Relaxed structures from a DFT study of these cases:
- tetrakis(dimethylamido)hafnium adsorbed on a full inhibitor layer of isopropanol (bound by iPrOH → C3H7O* + ½ H2; 4.0 per nm²) on bare W(110)
- the reaction Hf(NMe2)4 → C8H23HfN4* + H* (by C-H scission; Hf(NMe2)4 = tetrakis(dimethylamido)hafnium) at a full inhibitor layer of isopropanol (bound by iPrOH → C3H7O* + ½ H2; 4.0 per nm²) on bare W(110)
- the reaction Hf(NMe2)4 → Hf(NMe2)3* + NMe2* (Hf(NMe2)4 = tetrakis(dimethylamido)hafnium) at a full inhibitor layer of isopropanol (bound by iPrOH → C3H7O* + ½ H2; 4.0 per nm²) on bare W(110)
- the reaction [C3H7O]* + Hf(NMe2)4 → NMe2* + [C3H7O]Hf(NMe2)3 (Hf(NMe2)4 = tetrakis(dimethylamido)hafnium) at a full inhibitor layer of isopropanol (bound by iPrOH → C3H7O* + ½ H2; 4.0 per nm²) on bare W(110)
- tetrakis(dimethylamido)hafnium adsorbed on a full inhibitor layer of isopropanol (bound by iPrOH → C3H7O* + ½ H2; 4.0 per nm²), less one molecule per cell, on bare W(110)
- the reaction Hf(NMe2)4 → C8H23HfN4* + H* (by C-H scission; Hf(NMe2)4 = tetrakis(dimethylamido)hafnium) at a full inhibitor layer of isopropanol (bound by iPrOH → C3H7O* + ½ H2; 4.0 per nm²), less one molecule per cell, on bare W(110)
- the reaction [C3H7O]* + Hf(NMe2)4 → NMe2* + [C3H7O]Hf(NMe2)3 (Hf(NMe2)4 = tetrakis(dimethylamido)hafnium) at a full inhibitor layer of isopropanol (bound by iPrOH → C3H7O* + ½ H2; 4.0 per nm²), less one molecule per cell, on bare W(110)
- the reaction Hf(NMe2)4 → Hf(NMe2)3* + NMe2* (Hf(NMe2)4 = tetrakis(dimethylamido)hafnium) at a full inhibitor layer of isopropanol (bound by iPrOH → C3H7O* + ½ H2; 4.0 per nm²), less one molecule per cell, on bare W(110)

They can include metastable forms and reference structures, such as a clean host or a free molecule. Learned potentials proposed many of the starting structures, and made any amorphous part.

A slab (C26H66HfN4O6W84), relaxed in r2SCAN+rVV10 with the first 42 atoms held:
187
Lattice="12.9382 0 0 -5.9863 11.47 0 0 0 30" pbc="T T F"
W 3.862 0.273 6
W 11.586 0.819 6
W 6.373 1.365 6
W 1.159 1.912 6
W 8.883 2.458 6
W 3.669 3.004 6
W -1.545 3.55 6
W 6.179 4.096 6
W 0.965 4.643 6
W 8.69 5.189 6
W 3.476 5.735 6
W -1.738 6.281 6
W 5.986 6.827 6
W 0.772 7.374 6
W 8.497 7.92 6
W 3.283 8.466 6
W -1.931 9.012 6
W 5.793 9.558 6
W 0.579 10.104 6
W -4.635 10.651 6
W 3.09 11.197 6
W 0 0 8.235
W 7.724 0.546 8.235
W 2.51 1.092 8.235
W 10.235 1.639 8.235
W 5.021 2.185 8.235
W -0.193 2.731 8.235
W 7.531 3.277 8.235
W 2.317 3.823 8.235
W 10.042 4.37 8.235
W 4.828 4.916 8.235
W -0.386 5.462 8.235
W 7.338 6.008 8.235
W 2.124 6.554 8.235
W -3.09 7.101 8.235
W 4.635 7.647 8.235
W -0.579 8.193 8.235
W 7.145 8.739 8.235
W 1.931 9.285 8.235
W -3.283 9.832 8.235
W 4.441 10.378 8.235
W -0.772 10.924 8.235
W 3.865 0.28 10.457
W 11.583 0.827 10.455
W 6.366 1.357 10.488
W 1.15 1.899 10.477
W 8.885 2.466 10.465
W 3.666 2.995 10.486
W -1.547 3.553 10.49
W 6.175 4.087 10.492
W 0.96 4.634 10.47
W 8.686 5.176 10.462
W 3.48 5.738 10.463
W -1.733 6.281 10.485
W 5.975 6.813 10.454
W 0.775 7.375 10.46
W 8.497 7.916 10.461
W 3.283 8.464 10.488
W -1.925 9.015 10.505
W 5.784 9.562 10.471
W 0.572 10.091 10.483
W -4.635 10.655 10.496
W 3.084 11.19 10.47
W 7.734 0.514 12.603
W 10.178 1.579 12.614
W 2.288 3.805 12.603
W -0.368 5.557 12.646
W 7.332 5.997 12.589
W 2.1 6.473 12.612
W 7.137 8.689 12.614
W 2.009 9.219 12.644
W -3.268 9.872 12.577
W 4.522 10.433 12.643
W 12.911 0.021 12.701
W 2.497 1.13 12.696
W 4.96 2.077 12.651
W -0.28 2.761 12.651
W 7.554 3.293 12.69
W 9.973 4.372 12.682
W 4.831 4.935 12.689
W -3.126 7.094 12.655
W 4.663 7.579 12.67
W -0.548 8.186 12.723
W -0.73 10.923 12.706
O -4.15 8.553 14.028
O 5.772 3.418 14.078
O -1.205 4.251 14.083
O 3.803 9.077 14.089
O 1.338 0.322 14.34
O -0.724 9.532 14.381
H 1.206 9.623 15.048
H 0.426 1.937 15.19
H 7.027 6.957 15.333
H 6.225 0.333 15.454
C 1.034 1.08 15.526
H 2.808 2.293 15.475
C 5.661 3.204 15.53
C -1.301 4.491 15.523
C 8.461 8.573 15.457
C 4.153 9.048 15.509
H 5.252 9.005 15.507
H 7.676 9.328 15.546
C 0.188 9.656 15.484
H 5.117 2.26 15.643
H 7.619 2.3 15.61
H 3.914 4.469 15.614
H -1.853 5.438 15.596
H 0.631 5.446 15.603
H 4.025 6.907 15.617
H 9.849 3.304 15.669
H 8.692 6.445 15.677
H 4.041 11.197 15.65
C 7.942 7.217 15.878
H -0.003 7.555 15.931
H 2.507 7.737 15.938
H -2.865 9.931 15.851
H 11.335 2.411 16.005
H 0.657 3.741 16.047
H 7.584 4.03 16
H -2.479 8.218 16.044
H 6.341 11.234 15.962
C 7.047 3.085 16.116
C 10.831 3.371 16.142
C 4.868 4.337 16.134
C 0.076 4.66 16.123
H 5.433 5.269 16.059
C 3.585 7.78 16.102
C 2.312 1.591 16.153
C -3.245 8.974 16.21
C 3.708 10.315 16.204
C -0.002 11 16.156
H 2.993 0.757 16.337
H 2.624 10.362 16.295
C 0.219 0.241 16.488
C 0.043 8.508 16.465
H -1.04 11.114 16.475
H 7.731 7.24 16.95
H -5.146 10.945 16.959
H 0.639 11.09 17.038
H 2.105 2.093 17.102
H 0.907 8.49 17.133
H -0.847 8.618 17.084
H 6.983 2.842 17.18
H 10.7 3.551 17.212
H 4.668 4.131 17.19
H -0.019 4.928 17.178
H 3.782 7.734 17.176
H 4.141 10.342 17.208
H -0.192 0.875 17.279
H -3.455 9.045 17.282
H 5.988 8.498 17.691
H -1.797 6.392 17.779
H 9.431 6.096 18.11
H 3.521 0.068 18.436
H 6.464 6.133 18.46
C -2.525 6.185 18.578
C 6.176 8.794 18.734
H 6.532 9.827 18.721
H -1.599 10.08 18.941
H -2.263 5.205 19.009
H 5.206 8.775 19.255
C -2.255 10.88 19.29
N 7.144 7.927 19.368
H 1.262 0.533 19.49
C 6.678 6.557 19.454
N -2.52 7.221 19.582
H -0.427 7.538 19.552
N -3.47 10.33 19.845
H 7.437 5.915 19.919
H 4.284 0.008 20.031
H 5.758 6.47 20.051
Hf -4.022 8.423 20.242
C -1.239 7.305 20.257
C -4.38 11.358 20.312
H -0.979 6.362 20.761
H -5.269 10.91 20.774
H -1.247 8.092 21.019
H 2.072 0.534 21.071
H 7.333 6.785 22.292
N -4.152 8.305 22.281
H -2.753 9.826 22.648
C 7.942 7.368 22.989
C -3.355 9.095 23.194
H 8.529 6.658 23.592
H 7.251 7.881 23.676
H -2.67 8.473 23.792
H -3.987 9.651 23.905

A slab (C26H66HfN4O6W84), relaxed in r2SCAN+rVV10 with the first 42 atoms held:
187
Lattice="12.9382 0 0 -5.9863 11.47 0 0 0 30" pbc="T T F"
W 3.862 0.273 6
W 11.586 0.819 6
W 6.373 1.365 6
W 1.159 1.912 6
W 8.883 2.458 6
W 3.669 3.004 6
W -1.545 3.55 6
W 6.179 4.096 6
W 0.965 4.643 6
W 8.69 5.189 6
W 3.476 5.735 6
W -1.738 6.281 6
W 5.986 6.827 6
W 0.772 7.374 6
W 8.497 7.92 6
W 3.283 8.466 6
W -1.931 9.012 6
W 5.793 9.558 6
W 0.579 10.104 6
W -4.635 10.651 6
W 3.09 11.197 6
W 0 0 8.235
W 7.724 0.546 8.235
W 2.51 1.092 8.235
W 10.235 1.639 8.235
W 5.021 2.185 8.235
W -0.193 2.731 8.235
W 7.531 3.277 8.235
W 2.317 3.823 8.235
W 10.042 4.37 8.235
W 4.828 4.916 8.235
W -0.386 5.462 8.235
W 7.338 6.008 8.235
W 2.124 6.554 8.235
W -3.09 7.101 8.235
W 4.635 7.647 8.235
W -0.579 8.193 8.235
W 7.145 8.739 8.235
W 1.931 9.285 8.235
W -3.283 9.832 8.235
W 4.441 10.378 8.235
W -0.772 10.924 8.235
W 3.865 0.279 10.457
W 11.584 0.827 10.454
W 6.365 1.357 10.488
W 1.151 1.898 10.477
W 8.885 2.466 10.465
W 3.666 2.995 10.486
W -1.546 3.553 10.489
W 6.175 4.086 10.489
W 0.96 4.635 10.471
W 8.686 5.176 10.462
W 3.48 5.739 10.463
W -1.733 6.281 10.486
W 5.975 6.813 10.456
W 0.775 7.375 10.459
W 8.496 7.915 10.462
W 3.283 8.465 10.486
W -1.927 9.014 10.506
W 5.785 9.563 10.471
W 0.571 10.09 10.483
W -4.635 10.655 10.497
W 3.085 11.191 10.469
W 7.733 0.515 12.604
W 10.178 1.579 12.613
W 4.962 2.079 12.649
W -0.278 2.761 12.65
W 2.289 3.806 12.603
W -0.368 5.558 12.647
W 7.332 5.996 12.591
W 2.099 6.474 12.612
W 7.136 8.69 12.617
W 2.008 9.221 12.643
W -3.27 9.87 12.581
W 4.522 10.435 12.641
W 12.912 0.022 12.702
W 2.498 1.131 12.696
W 7.553 3.292 12.689
W 9.972 4.371 12.682
W 4.83 4.935 12.689
W -3.128 7.091 12.656
W 4.663 7.58 12.67
W -0.55 8.186 12.724
W -0.732 10.924 12.705
O -4.151 8.548 14.032
O 5.775 3.419 14.077
O -1.203 4.246 14.08
O 3.795 9.081 14.084
O 1.34 0.322 14.341
O -0.742 9.529 14.382
H 1.185 9.649 15.052
H 0.428 1.938 15.189
H 7.085 6.881 15.339
H 6.134 0.331 15.481
C 1.039 1.084 15.525
H 2.81 2.299 15.461
C 5.658 3.204 15.528
C -1.297 4.474 15.522
C 8.446 8.559 15.458
H 5.243 9.022 15.501
C 4.145 9.059 15.504
H 7.626 9.279 15.539
C 0.167 9.655 15.488
H 5.111 2.26 15.638
H 7.609 2.288 15.617
H 3.909 4.464 15.613
H -1.853 5.417 15.602
H 0.629 5.44 15.6
H 4.039 6.918 15.627
H 4.023 11.207 15.634
H 9.858 3.281 15.668
H 8.772 6.445 15.685
C 7.988 7.184 15.884
H 0.02 7.544 15.904
H 2.509 7.733 15.927
H -2.947 9.991 15.86
H 11.348 2.388 15.982
H 0.67 3.733 16.028
H 7.586 4.021 15.998
H 6.34 11.249 15.981
C 2.317 1.602 16.146
C 7.042 3.079 16.118
C 10.844 3.345 16.134
C 4.864 4.336 16.132
C 0.083 4.647 16.117
H 5.427 5.269 16.055
C 3.584 7.789 16.102
H -2.489 8.297 16.076
C -3.289 9.02 16.223
C 3.692 10.326 16.193
C -0.049 10.985 16.181
H 3.002 0.773 16.339
H 2.608 10.371 16.284
C 0.232 0.246 16.494
C 0.043 8.49 16.451
H -1.08 11.063 16.532
H -5.132 10.942 16.949
H 7.776 7.199 16.957
H 0.615 11.085 17.043
H 2.11 2.113 17.091
H 0.903 8.483 17.125
H -0.853 8.573 17.066
H 6.973 2.843 17.183
H 10.721 3.511 17.207
H 4.667 4.13 17.188
H -0.007 4.904 17.175
H 3.772 7.753 17.177
H 4.126 10.361 17.196
H -0.159 0.879 17.297
H -3.522 9.09 17.29
H 6.025 8.567 17.604
H -1.839 6.328 17.75
H 9.466 5.823 18.203
H 6.347 6.153 18.421
H 3.222 0.061 18.561
C -2.482 6.059 18.6
C 6.206 8.85 18.652
H 6.623 9.859 18.655
H -1.849 10.057 18.896
H -2.067 5.142 19.046
H 5.222 8.883 19.148
N 7.1 7.928 19.31
C 6.536 6.596 19.411
H -0.535 7.742 19.396
C -2.473 10.827 19.354
N -2.559 7.129 19.564
H 1.123 0.486 19.862
H 7.217 5.923 19.946
H 5.58 6.597 19.958
N -3.632 10.24 19.99
H -1.851 11.386 20.071
C -1.271 7.437 20.154
Hf -4.075 8.271 20.263
C -4.472 11.246 20.607
H -0.852 6.579 20.7
H -1.357 8.267 20.869
H -5.334 10.786 21.102
H 2.056 0.358 21.367
N 8.517 7.849 22.237
H 6.6 8.713 22.182
H -2.615 6.859 22.645
C 7.287 8.242 22.892
C -3.533 7.168 23.151
H 6.764 7.376 23.325
H 8.94 6.262 23.57
H 7.464 8.957 23.711
H -3.248 7.806 24.002

A slab (C26H66HfN4O6W84), relaxed in r2SCAN+rVV10 with the first 42 atoms held:
187
Lattice="12.9382 0 0 -5.9863 11.47 0 0 0 30" pbc="T T F"
W 3.862 0.273 6
W 11.586 0.819 6
W 6.373 1.365 6
W 1.159 1.912 6
W 8.883 2.458 6
W 3.669 3.004 6
W -1.545 3.55 6
W 6.179 4.096 6
W 0.965 4.643 6
W 8.69 5.189 6
W 3.476 5.735 6
W -1.738 6.281 6
W 5.986 6.827 6
W 0.772 7.374 6
W 8.497 7.92 6
W 3.283 8.466 6
W -1.931 9.012 6
W 5.793 9.558 6
W 0.579 10.104 6
W -4.635 10.651 6
W 3.09 11.197 6
W 0 0 8.235
W 7.724 0.546 8.235
W 2.51 1.092 8.235
W 10.235 1.639 8.235
W 5.021 2.185 8.235
W -0.193 2.731 8.235
W 7.531 3.277 8.235
W 2.317 3.823 8.235
W 10.042 4.37 8.235
W 4.828 4.916 8.235
W -0.386 5.462 8.235
W 7.338 6.008 8.235
W 2.124 6.554 8.235
W -3.09 7.101 8.235
W 4.635 7.647 8.235
W -0.579 8.193 8.235
W 7.145 8.739 8.235
W 1.931 9.285 8.235
W -3.283 9.832 8.235
W 4.441 10.378 8.235
W -0.772 10.924 8.235
W 5.981 6.813 10.446
W 0.776 7.378 10.446
W 3.865 0.281 10.455
W 11.582 0.826 10.454
W 6.365 1.358 10.485
W 1.146 1.899 10.472
W 8.877 2.47 10.496
W 3.665 2.996 10.477
W -1.564 3.534 10.513
W 6.175 4.083 10.484
W 0.955 4.64 10.46
W 8.689 5.179 10.47
W 3.482 5.744 10.453
W -1.739 6.274 10.484
W 8.502 7.916 10.461
W 3.288 8.469 10.48
W -1.922 9.015 10.505
W 5.787 9.555 10.465
W 0.58 10.096 10.486
W -4.63 10.649 10.488
W 3.098 11.209 10.485
W 7.713 0.524 12.616
W -0.241 2.774 12.636
W 2.289 3.797 12.585
W -0.36 5.552 12.622
W 7.325 6.001 12.608
W 2.111 6.48 12.59
W -3.126 7.102 12.646
W 7.15 8.66 12.606
W 2.013 9.217 12.614
W -3.277 9.887 12.594
W 4.531 10.391 12.64
W -0.008 0.029 12.681
W 2.513 1.122 12.676
W 4.939 2.083 12.662
W 7.511 3.315 12.662
W 4.82 4.945 12.672
W 4.677 7.592 12.674
W -0.55 8.185 12.701
W -0.742 10.923 12.711
W 10.154 1.607 12.828
W 10.016 4.365 12.764
H 11.313 0.147 13.801
H 8.278 4.615 13.806
O -4.14 8.583 14.047
O 3.868 9.025 14.144
O 5.511 3.468 14.153
O -1.105 4.363 14.184
O 1.412 0.218 14.3
O -0.663 9.477 14.378
C 10.116 2.111 14.882
H 7.445 2.222 14.89
H 1.234 9.87 15.031
H 7.951 0.543 15.156
H -0.864 6.107 15.218
H 1.177 1.995 15.266
H 11.097 2.418 15.261
H 3.102 3.224 15.322
H 6.736 7.499 15.297
H 1.243 4.792 15.388
H 5.451 9.195 15.401
C 1.27 0.934 15.544
C -0.891 5.04 15.472
H 0.772 7.501 15.535
C -4.356 8.606 15.488
C 4.368 9.043 15.51
C 0.256 9.591 15.472
H 12.11 0.454 15.59
C 7.931 1.551 15.615
C 5.235 3.407 15.582
H 3.664 4.878 15.603
H 4.561 6.906 15.574
H 8.157 6.518 15.653
H -4.829 9.573 15.679
H 3.905 11.126 15.695
H 5.56 0.125 15.811
H 3.406 0.974 15.792
H -2.353 9.277 15.822
N 9.257 2.016 15.934
H 5.366 2.357 15.864
C 3.816 3.833 15.883
H 9.936 4.899 15.863
H -2.577 7.535 15.948
C 7.666 7.472 15.87
H 7.258 4.03 16.045
H 6.063 5.328 16.047
C 0.422 4.627 16.089
H 3.025 7.506 16.2
C 4.097 7.706 16.158
C 0.41 8.278 16.213
C -3.026 8.504 16.18
C 0.018 0.505 16.275
C 6.23 4.282 16.309
C 3.796 10.21 16.275
C 2.517 0.73 16.377
H 0.4 3.572 16.376
C -2.055 4.805 16.399
C -0.185 10.705 16.397
H 7.295 1.499 16.505
H 2.745 10.062 16.526
H -0.536 7.961 16.654
H -3.393 11.159 16.7
H 10.951 3.805 16.837
H 7.092 10.998 16.751
H 7.434 7.52 16.938
H 3.617 3.717 16.952
H 0.604 5.223 16.989
H 1.133 8.399 17.024
H -1.065 10.418 16.976
H -0.227 1.233 17.051
H 0.621 10.949 17.092
H -2.025 5.535 17.211
H 4.503 7.688 17.174
H 4.36 10.32 17.206
H 2.489 1.366 17.267
H -3.151 8.589 17.263
H 6.105 4.17 17.389
H 8.445 5.355 17.458
Hf 9.343 2.123 18.073
C 8.45 5.234 18.536
H 5.936 0.604 18.885
N 8.05 0.777 18.925
N 11.175 1.852 18.924
H 6.55 2.264 18.911
N 8.765 3.878 18.904
H 7.46 5.533 18.913
H 5.237 11.213 18.883
H 9.18 5.945 18.955
H -0.151 0.502 19.144
H 0.058 2.918 19.051
H 1.53 10.208 19.082
H -1.402 3.911 19.189
H 3.261 10.533 19.189
C 6.725 1.253 19.291
C 11.716 0.584 19.373
C -0.966 2.946 19.452
C 2.28 10.921 19.459
H 6.594 1.282 20.384
C 8.733 3.724 20.354
H 11.601 0.458 20.46
H -0.888 2.894 20.549
H 2.206 10.911 20.558
H 8.989 2.701 20.654
H 7.735 3.944 20.758
H 9.45 4.399 20.842

A slab (C18H42O6W84), relaxed in r2SCAN+rVV10 with the first 42 atoms held:
150
Lattice="12.9382 0 0 -5.9863 11.47 0 0 0 25" pbc="T T F"
W 3.862 0.273 6
W 11.586 0.819 6
W 6.373 1.365 6
W 1.159 1.912 6
W 8.883 2.458 6
W 3.669 3.004 6
W -1.545 3.55 6
W 6.179 4.096 6
W 0.965 4.643 6
W 8.69 5.189 6
W 3.476 5.735 6
W -1.738 6.281 6
W 5.986 6.827 6
W 0.772 7.374 6
W 8.497 7.92 6
W 3.283 8.466 6
W -1.931 9.012 6
W 5.793 9.558 6
W 0.579 10.104 6
W -4.635 10.651 6
W 3.09 11.197 6
W 0 0 8.235
W 7.724 0.546 8.235
W 2.51 1.092 8.235
W 10.235 1.639 8.235
W 5.021 2.185 8.235
W -0.193 2.731 8.235
W 7.531 3.277 8.235
W 2.317 3.823 8.235
W 10.042 4.37 8.235
W 4.828 4.916 8.235
W -0.386 5.462 8.235
W 7.338 6.008 8.235
W 2.124 6.554 8.235
W -3.09 7.101 8.235
W 4.635 7.647 8.235
W -0.579 8.193 8.235
W 7.145 8.739 8.235
W 1.931 9.285 8.235
W -3.283 9.832 8.235
W 4.441 10.378 8.235
W -0.772 10.924 8.235
W 8.886 2.455 10.448
W 3.867 0.278 10.458
W 11.588 0.833 10.459
W 6.366 1.354 10.483
W 1.15 1.902 10.483
W 3.667 2.995 10.485
W -1.543 3.558 10.489
W 6.178 4.087 10.49
W 0.957 4.63 10.477
W 8.689 5.18 10.463
W 3.481 5.741 10.461
W -1.726 6.287 10.481
W 5.978 6.815 10.458
W 0.769 7.363 10.466
W 8.496 7.921 10.46
W 3.285 8.465 10.49
W -1.923 9.013 10.506
W 5.785 9.568 10.476
W 0.575 10.085 10.487
W -4.633 10.66 10.495
W 3.086 11.19 10.466
W 7.74 0.526 12.595
W 10.189 1.626 12.608
W 2.321 3.8 12.592
W 9.923 4.391 12.599
W 7.307 6.024 12.593
W 2.11 6.467 12.608
W -3.126 7.094 12.642
W 7.142 8.705 12.622
W 2.012 9.218 12.634
W -3.268 9.868 12.578
W 4.52 10.452 12.639
W 12.919 0.024 12.702
W 2.503 1.131 12.699
W 4.971 2.073 12.653
W -0.297 2.77 12.692
W 7.516 3.283 12.674
W 4.828 4.938 12.699
W -0.351 5.509 12.707
W 4.666 7.589 12.682
W -0.536 8.165 12.72
W -0.731 10.917 12.704
O -4.14 8.556 14.042
O 5.79 3.413 14.079
O 3.839 9.097 14.106
O 1.347 0.366 14.344
O -0.571 4.165 14.355
O -0.68 9.507 14.371
H 10.316 4.388 14.75
H 1.239 9.86 14.988
H 0.528 2.028 15.23
C -1.645 4.238 15.299
H 11.082 2.095 15.439
H 7.138 6.921 15.353
H 5.384 9.265 15.411
C 1.079 1.13 15.541
H 2.934 2.205 15.487
C 5.724 3.191 15.534
C -4.453 8.6 15.469
C 4.296 9.145 15.499
H 7.668 9.322 15.547
C 0.25 9.675 15.455
H 5.762 0.289 15.583
H 7.633 2.182 15.556
H -1.436 6.35 15.559
H 4.461 7.011 15.594
H 3.843 11.25 15.626
H 5.147 2.27 15.657
H 4.035 4.522 15.678
H 0.582 7.56 15.698
H 8.81 6.492 15.774
H -2.929 10.061 15.802
H 7.711 3.917 15.915
C 8.021 7.234 15.922
H 6.295 11.4 15.948
C 7.125 3.005 16.068
C 11.146 2.966 16.099
H 5.597 5.254 16.102
H -2.419 8.393 16.065
C 2.375 1.575 16.185
C 4.996 4.346 16.173
C -1.436 5.45 16.176
H 2.909 7.632 16.157
C 3.983 7.821 16.151
C -3.239 9.096 16.203
C 3.719 10.341 16.222
C 0.333 8.43 16.311
C -0.119 10.906 16.257
H 2.66 10.207 16.433
C 0.225 0.301 16.476
H 2.996 0.718 16.455
H 10.234 3.014 16.699
H -0.47 5.373 16.682
H -0.94 2.845 16.77
H -0.605 8.241 16.834
H -1.06 10.756 16.79
H -2.225 5.524 16.928
H -5.194 10.926 16.869
H 7.757 7.267 16.983
H 0.658 11.133 16.991
H 2.163 2.154 17.087
H 7.085 2.784 17.138
H 1.11 8.559 17.068
H 4.812 4.129 17.228
H 4.351 7.811 17.18
H 4.244 10.47 17.172
H -0.108 0.901 17.325
H -3.449 9.197 17.271

A slab (C26H66HfN4O6W84), relaxed in r2SCAN+rVV10 with the first 42 atoms held:
187
Lattice="12.9382 0 0 -5.9863 11.47 0 0 0 30" pbc="T T F"
W 3.862 0.273 6
W 11.586 0.819 6
W 6.373 1.365 6
W 1.159 1.912 6
W 8.883 2.458 6
W 3.669 3.004 6
W -1.545 3.55 6
W 6.179 4.096 6
W 0.965 4.643 6
W 8.69 5.189 6
W 3.476 5.735 6
W -1.738 6.281 6
W 5.986 6.827 6
W 0.772 7.374 6
W 8.497 7.92 6
W 3.283 8.466 6
W -1.931 9.012 6
W 5.793 9.558 6
W 0.579 10.104 6
W -4.635 10.651 6
W 3.09 11.197 6
W 0 0 8.235
W 7.724 0.546 8.235
W 2.51 1.092 8.235
W 10.235 1.639 8.235
W 5.021 2.185 8.235
W -0.193 2.731 8.235
W 7.531 3.277 8.235
W 2.317 3.823 8.235
W 10.042 4.37 8.235
W 4.828 4.916 8.235
W -0.386 5.462 8.235
W 7.338 6.008 8.235
W 2.124 6.554 8.235
W -3.09 7.101 8.235
W 4.635 7.647 8.235
W -0.579 8.193 8.235
W 7.145 8.739 8.235
W 1.931 9.285 8.235
W -3.283 9.832 8.235
W 4.441 10.378 8.235
W -0.772 10.924 8.235
W 8.886 2.458 10.449
W 5.985 6.818 10.436
W 3.87 0.291 10.47
W 11.588 0.828 10.452
W 6.366 1.351 10.489
W 1.159 1.917 10.495
W 3.661 2.978 10.491
W -1.549 3.555 10.477
W 6.174 4.074 10.477
W 0.961 4.646 10.495
W 8.684 5.175 10.457
W 3.468 5.724 10.493
W -1.74 6.285 10.479
W 0.773 7.37 10.464
W 8.498 7.921 10.457
W 3.274 8.441 10.495
W -1.93 9.018 10.498
W 5.786 9.564 10.467
W 0.573 10.083 10.479
W -4.634 10.664 10.495
W 3.089 11.183 10.464
W 7.742 0.484 12.584
W 10.184 1.571 12.588
W 4.841 4.963 12.563
W -0.43 5.578 12.632
W 7.304 5.977 12.595
W -3.155 7.097 12.641
W 7.135 8.681 12.602
W 2.002 9.188 12.632
W -3.27 9.875 12.573
W 4.52 10.427 12.634
W 12.913 0.029 12.704
W 2.515 1.144 12.717
W 5 2.06 12.718
W -0.289 2.761 12.654
W 7.537 3.286 12.668
W 2.265 3.807 12.72
W 9.94 4.373 12.654
W 2.116 6.449 12.748
W 4.674 7.622 12.669
W -0.561 8.191 12.705
W -0.737 10.92 12.705
O -4.141 8.56 14.039
O -1.252 4.22 14.118
O 3.856 9.128 14.15
O 6.164 2.993 14.275
O 1.344 0.305 14.362
O -0.776 9.518 14.39
N 2.408 5.036 14.621
H 4.533 5.204 14.805
H 9.78 4.242 14.947
H 1.072 10.017 15.083
H 0.384 5.013 15.175
H 7.296 0.783 15.269
H 0.711 2.025 15.251
H 10.872 2.063 15.343
C -2.103 4.207 15.308
C 3.644 4.822 15.344
H 7.004 7.029 15.306
H 5.439 9.549 15.349
H 8.477 2.085 15.428
H 0.624 7.576 15.37
C -4.501 8.633 15.444
H -1.859 6.319 15.518
C 4.383 9.283 15.492
H 7.66 9.4 15.484
C 0.115 9.647 15.498
C 1.111 1.043 15.563
H 3.162 1.676 15.613
H 3.792 3.766 15.604
C 1.379 4.953 15.604
H 4.819 7.204 15.564
H 3.68 11.308 15.627
C 6.444 2.733 15.652
C 7.536 1.697 15.822
H 7.741 4.423 15.788
H 8.634 6.524 15.767
H -2.882 9.97 15.777
H 12.123 0.135 15.854
C 7.883 7.303 15.898
H 5.227 0.086 15.987
C 11.03 2.903 16.03
H 5.511 2.356 16.09
C 0.361 8.301 16.147
H 1.415 3.993 16.201
C -1.876 5.434 16.161
C 4.299 7.945 16.176
H -2.529 8.3 16.207
C -3.298 9.072 16.228
C 3.679 10.398 16.232
C 2.415 1.263 16.3
C 6.869 4.034 16.32
H 6.097 4.804 16.273
H 3.661 5.436 16.295
H 1.441 5.844 16.308
H 3.254 7.638 16.278
C 0.089 0.334 16.432
H -0.89 2.837 16.41
H 2.645 10.135 16.458
C -0.405 10.661 16.504
H 2.802 0.328 16.708
H -0.942 5.385 16.724
H -0.516 7.947 16.695
H 1.197 8.392 16.845
H -5.497 10.862 16.812
H 7.661 1.442 16.88
H 10.328 2.816 16.864
H -2.697 5.531 16.878
H 7.6 7.356 16.955
H 2.261 1.961 17.129
H -1.223 10.247 17.096
H 4.768 7.976 17.163
H 4.202 10.6 17.173
H 0.397 10.946 17.191
H -0.177 0.951 17.295
H -3.57 9.277 17.268
H 7.142 3.862 17.366
H 4.752 3.842 17.86
H 4.472 2.107 18.025
Hf 2.223 4.978 18.232
H 0.195 3.058 18.439
H -1.317 3.963 18.517
C 4.407 3.067 18.554
H 1.75 7.854 18.655
H 3.364 8.547 18.756
N 3.053 3.332 19.006
C -0.346 3.826 19.004
N 0.4 5.076 19.051
N 3.27 6.457 19.087
H -1.296 6.31 19.218
C 2.701 7.789 19.189
H 5.267 7.09 19.325
H 2.534 1.33 19.423
H 5.113 3.044 19.395
H 4.971 5.384 19.702
C -0.356 6.098 19.745
C 4.548 6.386 19.766
H 0.209 7.025 19.819
C 2.586 2.311 19.917
H -0.522 3.433 20.014
H 2.516 8.057 20.239
H 1.6 2.556 20.306
H 3.271 2.214 20.769
H -0.61 5.771 20.762
H 4.443 6.643 20.829
